Relaxed structures from a DFT study of interstitial H at the (111) twin boundary in MnP-type NiSi

They can include metastable forms and reference structures, such as a clean host or a free molecule. Learned potentials proposed many of the starting structures, and made any amorphous part.

A periodic cell (HNi120Si120), relaxed in r2SCAN with the first 42 atoms held:
241
Lattice="10.3848 6.2326 0 -7.9396 6.2326 0 0 0 25.4229" pbc="T T T"
Ni 0.103 1.314 0
Ni -0.793 5.013 0
Ni 5.316 5.013 0
Ni -1.729 7.547 0
Ni 4.38 7.547 0
Ni 3.484 11.246 0
Si -4.029 7.242 1.133
Si 2.079 7.241 1.133
Si 8.188 7.241 1.133
Ni 2.18 2.553 1.3
Si -0.035 3.245 1.3
Si -2.482 4.264 1.333
Si 3.626 4.264 1.333
Ni 0.349 8.785 1.3
Ni 6.457 8.785 1.3
Si -1.867 9.478 1.3
Si 4.241 9.478 1.3
Si 1.794 10.497 1.333
Ni -4.705 5.041 1.553
Ni 1.403 5.041 1.553
Ni 7.512 5.041 1.553
Si -6.441 6.582 1.653
Si -0.333 6.581 1.653
Si 5.776 6.581 1.653
Si -6.441 6.582 23.769
Si -0.333 6.581 23.769
Si 5.776 6.581 23.769
Ni -4.705 5.041 23.87
Ni 1.403 5.041 23.87
Ni 7.512 5.041 23.87
Ni 2.18 2.553 24.123
Si -0.035 3.245 24.123
Si -2.482 4.264 24.09
Si 3.626 4.264 24.09
Ni 0.349 8.785 24.123
Ni 6.457 8.785 24.123
Si -1.867 9.478 24.123
Si 4.241 9.478 24.123
Si 1.794 10.497 24.09
Si -4.029 7.242 24.29
Si 2.079 7.241 24.29
Si 8.188 7.241 24.29
Ni -2.554 6.247 2.485
Ni 3.554 6.247 2.484
Ni 9.662 6.247 2.485
Ni -1.697 2.527 2.756
Ni -3.527 8.759 2.755
Ni 2.58 8.759 2.755
Si 2.138 2.176 3.5
Si 0.307 8.409 3.502
Si 6.415 8.407 3.502
Ni 0.426 3.696 3.669
Ni -1.405 9.928 3.669
Ni 4.703 9.927 3.669
Si -4.289 5.478 3.805
Si 1.819 5.481 3.807
Si 7.928 5.48 3.809
Si -1.824 4.499 3.886
Si 4.284 4.498 3.884
Si 2.452 10.73 3.885
Ni -6.522 6.242 3.998
Ni -0.413 6.243 3.999
Ni 5.696 6.242 3.999
Si -0.304 1.536 4.246
Si -2.134 7.769 4.246
Si 3.974 7.767 4.245
Ni -4.389 7.478 4.982
Ni 1.719 7.479 4.988
Ni 7.827 7.478 4.989
Ni -3.54 3.738 5.238
Ni 2.566 3.74 5.235
Ni 0.738 9.972 5.239
Si 0.307 3.436 5.953
Si -1.521 9.667 5.955
Si 4.585 9.661 5.952
Ni -1.399 4.965 6.17
Ni 4.71 4.965 6.165
Ni 2.879 11.194 6.169
Si -6.114 6.73 6.305
Si -0.005 6.732 6.313
Si 6.106 6.727 6.314
Si -3.653 5.73 6.386
Si 2.454 5.73 6.389
Si 8.564 5.729 6.393
Ni -0.429 1.264 6.533
Ni -2.261 7.497 6.534
Ni 3.849 7.495 6.533
Si -2.136 2.793 6.749
Si 3.973 2.796 6.738
Si 2.142 9.025 6.749
Ni 1.712 2.491 7.458
Ni -0.115 8.724 7.466
Ni 5.991 8.717 7.463
Ni -5.375 4.976 7.707
Ni 0.732 4.982 7.715
Ni 6.842 4.981 7.718
Si -1.524 4.688 8.456
Si 4.585 4.691 8.451
Si 2.754 10.926 8.458
Ni -3.247 6.218 8.701
Ni 2.865 6.216 8.702
Ni 8.972 6.218 8.708
Si -0.002 1.733 8.82
Si -1.828 7.96 8.815
Si 4.276 7.959 8.818
Si -5.489 6.978 8.859
Si 0.638 6.982 8.893
Si 6.74 6.978 8.902
Ni -2.252 2.53 9.035
Ni 3.859 2.529 9.017
Ni 2.026 8.764 9.037
Si -3.97 4.045 9.199
Si 2.144 4.05 9.201
Si 0.318 10.286 9.208
Ni 5.987 3.704 9.934
Ni 4.142 9.929 9.949
Ni -0.131 3.703 9.952
Ni -7.208 6.22 10.22
Ni -1.094 6.212 10.205
Ni 5.002 6.213 10.221
Si -3.294 5.852 11.022
Si 2.772 5.889 11.049
Si 8.888 5.876 11.056
Ni -5.023 7.415 11.099
Ni 1.031 7.423 11.161
Ni 7.151 7.417 11.161
Si 0.659 1.969 11.377
Si -1.793 2.98 11.411
Si 4.315 3.039 11.362
Ni -4.012 3.675 11.406
Ni 2.09 3.687 11.406
Si -1.204 8.188 11.377
Si 4.927 8.194 11.377
Si 2.478 9.215 11.41
Ni 0.255 9.903 11.412
Si -5.754 5.203 11.571
Si 0.36 5.223 11.58
Si 6.47 5.216 11.578
Ni -1.028 1.21 12.711
Ni -1.944 4.922 12.71
Ni 4.161 4.919 12.711
H -4.684 7.274 12.712
Ni 3.236 7.447 12.712
Ni -2.945 7.476 12.711
Ni 2.339 11.144 12.71
Si 0.36 5.223 13.843
Si 6.47 5.216 13.845
Si -5.754 5.203 13.851
Si 0.66 1.968 14.046
Si -1.794 2.98 14.011
Ni -4.012 3.674 14.016
Ni 2.089 3.687 14.016
Si -1.204 8.187 14.045
Si 4.927 8.193 14.045
Si 2.477 9.215 14.012
Ni 0.254 9.902 14.011
Si 4.314 3.039 14.061
Ni -5.022 7.415 14.324
Ni 1.031 7.422 14.261
Ni 7.152 7.416 14.262
Si -3.293 5.851 14.4
Si 2.772 5.888 14.374
Si 8.888 5.875 14.366
Ni -7.208 6.22 15.204
Ni -1.094 6.212 15.219
Ni 5.001 6.212 15.203
Ni -0.13 3.703 15.47
Ni 5.987 3.703 15.489
Ni 4.143 9.928 15.474
Si -3.969 4.044 16.223
Si 2.145 4.049 16.221
Si 0.318 10.286 16.215
Ni -2.252 2.53 16.386
Ni 3.859 2.528 16.405
Ni 2.026 8.764 16.385
Si 0.639 6.982 16.529
Si 6.74 6.979 16.521
Si -0.003 1.733 16.603
Si -5.489 6.978 16.564
Si -1.829 7.959 16.609
Si 4.275 7.959 16.605
Ni -3.248 6.218 16.722
Ni 2.864 6.215 16.721
Ni 8.971 6.218 16.714
Si -1.524 4.687 16.967
Si 4.585 4.69 16.972
Si 2.754 10.925 16.965
Ni -5.375 4.975 17.716
Ni 0.733 4.982 17.708
Ni 6.843 4.981 17.705
Ni 1.712 2.49 17.966
Ni -0.115 8.723 17.957
Ni 5.991 8.717 17.96
Si -2.136 2.793 18.674
Si 3.974 2.796 18.685
Si 2.142 9.025 18.673
Ni -0.429 1.264 18.89
Ni -2.261 7.496 18.89
Ni 3.849 7.494 18.891
Si -3.653 5.73 19.037
Si 2.454 5.73 19.034
Si 8.564 5.729 19.029
Si -6.114 6.73 19.118
Si -0.005 6.731 19.11
Si 6.106 6.727 19.109
Ni -1.399 4.965 19.252
Ni 4.711 4.965 19.257
Ni 2.879 11.194 19.253
Si 0.306 3.436 19.47
Si -1.521 9.667 19.468
Si 4.584 9.661 19.471
Ni -3.541 3.738 20.184
Ni 2.566 3.74 20.187
Ni 0.737 9.972 20.183
Ni -4.39 7.477 20.441
Ni 1.718 7.479 20.435
Ni 7.826 7.477 20.434
Si -0.304 1.536 21.177
Si -2.134 7.769 21.177
Si 3.974 7.767 21.178
Ni -6.521 6.242 21.424
Ni -0.412 6.242 21.423
Ni 5.697 6.242 21.423
Si -1.824 4.499 21.536
Si 4.284 4.499 21.539
Si 2.453 10.73 21.537
Si -4.289 5.478 21.618
Si 1.819 5.481 21.617
Si 7.928 5.479 21.615
Ni 0.426 3.695 21.755
Ni -1.405 9.928 21.755
Ni 4.703 9.926 21.756
Si 2.137 2.176 21.923
Si 0.307 8.408 21.921
Si 6.415 8.407 21.922
Ni -1.697 2.527 22.667
Ni -3.528 8.759 22.668
Ni 2.58 8.759 22.668
Ni -2.554 6.247 22.937
Ni 3.554 6.247 22.939
Ni 9.662 6.247 22.937

A periodic cell (HNi120Si120), relaxed in r2SCAN with the first 42 atoms held:
241
Lattice="10.3848 6.2326 0 -7.9396 6.2326 0 0 0 25.4229" pbc="T T T"
Ni 0.103 1.314 0
Ni -0.793 5.013 0
Ni 5.316 5.013 0
Ni -1.729 7.547 0
Ni 4.38 7.547 0
Ni 3.484 11.246 0
Si -4.029 7.242 1.133
Si 2.079 7.241 1.133
Si 8.188 7.241 1.133
Ni 2.18 2.553 1.3
Si -0.035 3.245 1.3
Si -2.482 4.264 1.333
Si 3.626 4.264 1.333
Ni 0.349 8.785 1.3
Ni 6.457 8.785 1.3
Si -1.867 9.478 1.3
Si 4.241 9.478 1.3
Si 1.794 10.497 1.333
Ni -4.705 5.041 1.553
Ni 1.403 5.041 1.553
Ni 7.512 5.041 1.553
Si -6.441 6.582 1.653
Si -0.333 6.581 1.653
Si 5.776 6.581 1.653
Si -6.441 6.582 23.769
Si -0.333 6.581 23.769
Si 5.776 6.581 23.769
Ni -4.705 5.041 23.87
Ni 1.403 5.041 23.87
Ni 7.512 5.041 23.87
Ni 2.18 2.553 24.123
Si -0.035 3.245 24.123
Si -2.482 4.264 24.09
Si 3.626 4.264 24.09
Ni 0.349 8.785 24.123
Ni 6.457 8.785 24.123
Si -1.867 9.478 24.123
Si 4.241 9.478 24.123
Si 1.794 10.497 24.09
Si -4.029 7.242 24.29
Si 2.079 7.241 24.29
Si 8.188 7.241 24.29
Ni -2.555 6.247 2.486
Ni 3.554 6.247 2.485
Ni 9.661 6.247 2.485
Ni -1.698 2.527 2.755
Ni -3.529 8.76 2.756
Ni 2.579 8.759 2.756
Si 2.136 2.176 3.501
Si 0.304 8.408 3.501
Si 6.413 8.408 3.502
Ni 0.424 3.696 3.668
Ni -1.407 9.928 3.67
Ni 4.701 9.928 3.67
Si -4.291 5.48 3.807
Si 1.817 5.481 3.807
Si 7.925 5.48 3.808
Si -1.827 4.498 3.885
Si 4.282 4.498 3.887
Si 2.45 10.73 3.885
Ni -6.523 6.242 3.998
Ni -0.415 6.242 3.999
Ni 5.694 6.242 4
Si -0.305 1.536 4.244
Si -2.136 7.768 4.248
Si 3.971 7.767 4.247
Ni -4.392 7.479 4.987
Ni 1.716 7.479 4.988
Ni 7.823 7.478 4.989
Ni -3.545 3.74 5.239
Ni 2.564 3.74 5.238
Ni 0.733 9.97 5.238
Si 0.304 3.435 5.951
Si -1.525 9.668 5.956
Si 4.582 9.665 5.956
Ni -1.403 4.964 6.167
Ni 4.707 4.965 6.171
Ni 2.874 11.194 6.168
Si -6.117 6.728 6.309
Si -0.009 6.731 6.312
Si 6.101 6.73 6.315
Si -3.658 5.731 6.392
Si 2.45 5.731 6.391
Si 8.558 5.727 6.391
Ni -0.434 1.263 6.529
Ni -2.265 7.498 6.536
Ni 3.845 7.496 6.536
Si -2.141 2.794 6.747
Si 3.97 2.796 6.745
Si 2.136 9.024 6.748
Ni 1.71 2.489 7.458
Ni -0.122 8.721 7.467
Ni 5.985 8.72 7.467
Ni -5.382 4.981 7.715
Ni 0.725 4.982 7.713
Ni 6.836 4.982 7.719
Si -1.535 4.696 8.451
Si 4.581 4.694 8.459
Si 2.745 10.917 8.453
Ni -3.254 6.221 8.708
Ni 2.858 6.218 8.706
Ni 8.962 6.215 8.704
Si -0.013 1.73 8.802
Si -1.837 7.962 8.82
Si 4.271 7.961 8.822
Si -5.483 6.982 8.884
Si 0.626 6.979 8.897
Si 6.734 6.98 8.903
Ni -2.262 2.534 9.032
Ni 3.852 2.533 9.029
Ni 2.02 8.762 9.035
Si -3.972 4.053 9.205
Si 2.139 4.052 9.194
Si 0.308 10.283 9.207
Ni -0.14 3.708 9.938
Ni 5.976 3.702 9.949
Ni 4.138 9.932 9.952
Ni -7.215 6.202 10.2
Ni -1.11 6.213 10.217
Ni 4.999 6.213 10.225
Si -3.335 5.886 11.055
Si 2.775 5.874 11.053
Si 8.888 5.881 11.056
Ni -5.071 7.421 11.136
Ni 1.04 7.416 11.156
Ni 7.152 7.422 11.161
Si 0.615 1.957 11.305
Si -1.803 2.994 11.403
Si 4.32 2.983 11.398
Ni -4.018 3.68 11.409
Ni 2.087 3.67 11.394
Si -1.181 8.195 11.374
Si 4.928 8.197 11.376
Si 2.479 9.21 11.41
Ni 0.264 9.908 11.412
Si -5.749 5.22 11.574
Si 0.36 5.218 11.573
Si 6.474 5.22 11.578
Ni -1.024 1.228 12.705
Ni -1.939 4.923 12.701
Ni 4.168 4.901 12.712
Ni 3.241 7.438 12.709
Ni -2.867 7.453 12.717
Ni 2.341 11.143 12.705
H 2.184 2.252 13.181
Si -5.754 5.223 13.84
Si 0.357 5.219 13.836
Si 6.48 5.217 13.844
Si -1.814 3.003 14.005
Si 4.365 3.001 14.036
Ni -4.022 3.684 14.009
Ni 2.089 3.655 14.006
Si -1.163 8.191 14.046
Si 4.931 8.195 14.044
Si 2.488 9.211 14.011
Ni 0.276 9.908 14.013
Si 0.567 1.947 14.128
Ni -5.045 7.43 14.277
Ni 1.053 7.409 14.27
Ni 7.158 7.421 14.259
Si -3.324 5.879 14.365
Si 2.784 5.869 14.368
Si 8.898 5.881 14.363
Ni -7.198 6.212 15.23
Ni -1.101 6.212 15.207
Ni 5.008 6.212 15.199
Ni -0.132 3.705 15.473
Ni 6 3.705 15.487
Ni 4.147 9.935 15.471
Si 2.147 4.044 16.227
Si -3.964 4.053 16.215
Si 0.324 10.286 16.218
Ni -2.252 2.534 16.386
Ni 3.865 2.532 16.39
Ni 2.03 8.761 16.386
Si 0.634 6.979 16.528
Si 6.742 6.981 16.52
Si -0.003 1.736 16.634
Si -5.474 6.988 16.552
Si -1.825 7.959 16.605
Si 4.277 7.96 16.6
Ni -3.245 6.219 16.714
Ni 2.865 6.213 16.71
Ni 8.972 6.218 16.718
Si -1.526 4.693 16.968
Si 4.591 4.693 16.965
Si 2.754 10.918 16.97
Ni -5.373 4.981 17.708
Ni 0.733 4.979 17.706
Ni 6.847 4.983 17.705
Ni 1.72 2.491 17.975
Ni -0.113 8.721 17.959
Ni 5.992 8.721 17.954
Si -2.135 2.793 18.673
Si 3.979 2.797 18.678
Si 2.144 9.025 18.674
Ni -0.428 1.263 18.899
Ni -2.258 7.497 18.888
Ni 3.85 7.494 18.886
Si -3.65 5.73 19.031
Si 2.457 5.728 19.029
Si 8.566 5.728 19.033
Si -6.11 6.727 19.117
Si -0.003 6.729 19.109
Si 6.107 6.731 19.107
Ni -1.397 4.964 19.252
Ni 4.714 4.966 19.252
Ni 2.881 11.194 19.255
Si 0.309 3.436 19.475
Si -1.519 9.668 19.468
Si 4.588 9.664 19.467
Ni -3.539 3.739 20.182
Ni 2.571 3.74 20.186
Ni 0.739 9.971 20.184
Ni -4.386 7.478 20.438
Ni 1.719 7.477 20.433
Ni 7.828 7.478 20.435
Si -0.301 1.536 21.182
Si -2.132 7.769 21.176
Si 3.974 7.767 21.175
Ni -6.518 6.241 21.425
Ni -0.41 6.241 21.422
Ni 5.698 6.242 21.421
Si -1.823 4.498 21.536
Si 4.287 4.499 21.537
Si 2.454 10.73 21.539
Si -4.288 5.478 21.616
Si 1.822 5.48 21.616
Si 7.929 5.479 21.615
Ni 0.429 3.695 21.759
Ni -1.403 9.927 21.755
Ni 4.704 9.926 21.753
Si 2.14 2.175 21.922
Si 0.308 8.407 21.921
Si 6.416 8.408 21.921
Ni -1.697 2.527 22.668
Ni -3.527 8.759 22.667
Ni 2.581 8.758 22.667
Ni -2.554 6.247 22.936
Ni 3.555 6.247 22.938
Ni 9.663 6.247 22.938

A periodic cell (HNi120Si120), relaxed in r2SCAN with the first 42 atoms held:
241
Lattice="10.3848 6.2326 0 -7.9396 6.2326 0 0 0 25.4229" pbc="T T T"
Ni 0.103 1.314 0
Ni -0.793 5.013 0
Ni 5.316 5.013 0
Ni -1.729 7.547 0
Ni 4.38 7.547 0
Ni 3.484 11.246 0
Si -4.029 7.242 1.133
Si 2.079 7.241 1.133
Si 8.188 7.241 1.133
Ni 2.18 2.553 1.3
Si -0.035 3.245 1.3
Si -2.482 4.264 1.333
Si 3.626 4.264 1.333
Ni 0.349 8.785 1.3
Ni 6.457 8.785 1.3
Si -1.867 9.478 1.3
Si 4.241 9.478 1.3
Si 1.794 10.497 1.333
Ni -4.705 5.041 1.553
Ni 1.403 5.041 1.553
Ni 7.512 5.041 1.553
Si -6.441 6.582 1.653
Si -0.333 6.581 1.653
Si 5.776 6.581 1.653
Si -6.441 6.582 23.769
Si -0.333 6.581 23.769
Si 5.776 6.581 23.769
Ni -4.705 5.041 23.87
Ni 1.403 5.041 23.87
Ni 7.512 5.041 23.87
Ni 2.18 2.553 24.123
Si -0.035 3.245 24.123
Si -2.482 4.264 24.09
Si 3.626 4.264 24.09
Ni 0.349 8.785 24.123
Ni 6.457 8.785 24.123
Si -1.867 9.478 24.123
Si 4.241 9.478 24.123
Si 1.794 10.497 24.09
Si -4.029 7.242 24.29
Si 2.079 7.241 24.29
Si 8.188 7.241 24.29
Ni -2.555 6.247 2.485
Ni 3.554 6.247 2.484
Ni 9.662 6.247 2.485
Ni -1.697 2.527 2.756
Ni -3.528 8.759 2.756
Ni 2.58 8.759 2.756
Si 2.137 2.176 3.501
Si 0.306 8.408 3.502
Si 6.414 8.408 3.502
Ni 0.425 3.696 3.67
Ni -1.406 9.928 3.67
Ni 4.702 9.927 3.67
Si -4.29 5.48 3.807
Si 1.818 5.481 3.807
Si 7.927 5.48 3.808
Si -1.825 4.498 3.885
Si 4.283 4.498 3.885
Si 2.452 10.73 3.886
Ni -6.522 6.242 3.999
Ni -0.414 6.242 4
Ni 5.695 6.242 3.999
Si -0.304 1.535 4.246
Si -2.135 7.768 4.247
Si 3.973 7.768 4.247
Ni -4.391 7.478 4.987
Ni 1.717 7.479 4.989
Ni 7.826 7.478 4.988
Ni -3.542 3.739 5.238
Ni 2.566 3.74 5.238
Ni 0.735 9.972 5.24
Si 0.307 3.434 5.954
Si -1.523 9.666 5.955
Si 4.584 9.665 5.955
Ni -1.4 4.964 6.169
Ni 4.709 4.964 6.168
Ni 2.877 11.196 6.17
Si -6.114 6.729 6.312
Si -0.006 6.73 6.314
Si 6.103 6.729 6.312
Si -3.655 5.73 6.389
Si 2.453 5.73 6.39
Si 8.562 5.73 6.391
Ni -0.43 1.264 6.533
Ni -2.262 7.496 6.534
Ni 3.847 7.496 6.534
Si -2.137 2.794 6.746
Si 3.971 2.795 6.744
Si 2.14 9.026 6.749
Ni 1.712 2.488 7.463
Ni -0.119 8.721 7.465
Ni 5.989 8.719 7.464
Ni -5.378 4.98 7.714
Ni 0.73 4.981 7.715
Ni 6.84 4.98 7.715
Si -1.526 4.691 8.456
Si 4.584 4.693 8.454
Si 2.752 10.924 8.458
Ni -3.248 6.217 8.701
Ni 2.862 6.218 8.701
Ni 8.969 6.216 8.705
Si -0.004 1.728 8.817
Si -1.834 7.959 8.818
Si 4.273 7.963 8.819
Si -5.48 6.979 8.891
Si 0.63 6.979 8.898
Si 6.736 6.977 8.896
Ni -2.255 2.529 9.03
Ni 3.854 2.532 9.027
Ni 2.023 8.764 9.034
Si -3.967 4.049 9.201
Si 2.142 4.052 9.199
Si 0.312 10.284 9.204
Ni -0.132 3.7 9.946
Ni 5.977 3.7 9.943
Ni 4.144 9.934 9.952
Ni -7.214 6.213 10.219
Ni -1.106 6.212 10.219
Ni 5.001 6.213 10.22
Si -3.332 5.881 11.042
Si 2.775 5.883 11.044
Si 8.887 5.875 11.051
Ni -5.064 7.42 11.141
Ni 1.041 7.421 11.156
Ni 7.148 7.414 11.152
Si 0.655 1.964 11.371
Si -1.792 2.963 11.391
Si 4.313 2.985 11.389
Ni -4.009 3.674 11.405
Ni 2.098 3.677 11.402
Si -1.181 8.197 11.372
Si 4.928 8.196 11.375
Si 2.481 9.217 11.406
Ni 0.265 9.907 11.407
Si -5.74 5.221 11.574
Si 0.371 5.219 11.57
Si 6.474 5.216 11.573
Ni -1.033 1.206 12.706
Ni -1.914 4.902 12.656
Ni 4.171 4.924 12.687
Ni 3.235 7.446 12.704
Ni -2.873 7.451 12.701
Ni 2.343 11.145 12.709
Si -5.742 5.211 13.84
Si 0.365 5.221 13.836
Si 6.469 5.214 13.84
Si 0.651 1.966 14.038
Si -1.797 2.978 13.993
Si 4.315 3.013 13.979
Ni -4.015 3.655 14.005
Ni 2.097 3.674 14.005
Si -1.189 8.194 14.046
Si 4.919 8.185 14.043
Si 2.476 9.213 14.007
Ni 0.261 9.904 14.008
Si -3.292 5.819 14.295
Ni -5.05 7.413 14.272
Ni 1.038 7.418 14.26
Ni 7.147 7.413 14.258
Si 2.778 5.878 14.359
Si 8.884 5.874 14.362
Ni -7.213 6.22 15.196
Ni -1.105 6.214 15.204
Ni 4.998 6.208 15.199
Ni -0.142 3.706 15.456
Ni 5.963 3.696 15.467
Ni 4.137 9.931 15.465
H -3.977 7.286 15.57
Si -3.979 4.055 16.206
Si 2.13 4.054 16.209
Si 0.304 10.281 16.212
Ni -2.27 2.54 16.372
Ni 3.841 2.526 16.401
Ni 2.022 8.765 16.382
Si 0.636 6.979 16.523
Si 6.731 6.98 16.518
Si -0.038 1.749 16.6
Si -5.591 6.988 16.602
Si -1.793 7.972 16.615
Si 4.269 7.96 16.598
Ni -3.24 6.222 16.712
Ni 2.859 6.213 16.711
Ni 8.962 6.218 16.709
Si -1.524 4.69 16.959
Si 4.582 4.695 16.965
Si 2.745 10.923 16.959
Ni -5.377 4.993 17.702
Ni 0.728 4.982 17.704
Ni 6.837 4.982 17.702
Ni 1.703 2.498 17.964
Ni -0.104 8.723 17.97
Ni 5.986 8.725 17.951
Si -2.143 2.794 18.665
Si 3.97 2.797 18.687
Si 2.147 9.029 18.672
Ni -0.435 1.267 18.889
Ni -2.263 7.5 18.882
Ni 3.849 7.495 18.886
Si -3.656 5.734 19.034
Si 2.453 5.731 19.029
Si 8.561 5.73 19.026
Si -6.12 6.737 19.14
Si -0.007 6.728 19.112
Si 6.103 6.732 19.105
Ni -1.405 4.966 19.246
Ni 2.877 11.198 19.249
Ni 4.709 4.965 19.25
Si 0.299 3.44 19.473
Si -1.522 9.67 19.468
Si 4.584 9.668 19.465
Ni -3.542 3.74 20.18
Ni 2.562 3.742 20.185
Ni 0.737 9.974 20.182
Ni -4.387 7.479 20.444
Ni 1.716 7.48 20.433
Ni 7.824 7.478 20.431
Si -0.306 1.536 21.177
Si -2.133 7.77 21.174
Si 3.972 7.768 21.175
Ni -6.523 6.24 21.43
Ni -0.413 6.242 21.423
Ni 5.696 6.243 21.42
Si -1.825 4.498 21.534
Si 4.283 4.499 21.536
Si 2.451 10.73 21.536
Si -4.289 5.477 21.618
Si 1.818 5.482 21.616
Si 7.927 5.48 21.613
Ni 0.425 3.696 21.755
Ni -1.406 9.929 21.753
Ni 4.701 9.927 21.752
Si 2.137 2.178 21.924
Si 0.306 8.409 21.921
Si 6.414 8.409 21.92
Ni -1.698 2.527 22.667
Ni -3.528 8.759 22.667
Ni 2.58 8.759 22.666
Ni -2.554 6.247 22.936
Ni 3.554 6.247 22.937
Ni 9.661 6.247 22.936
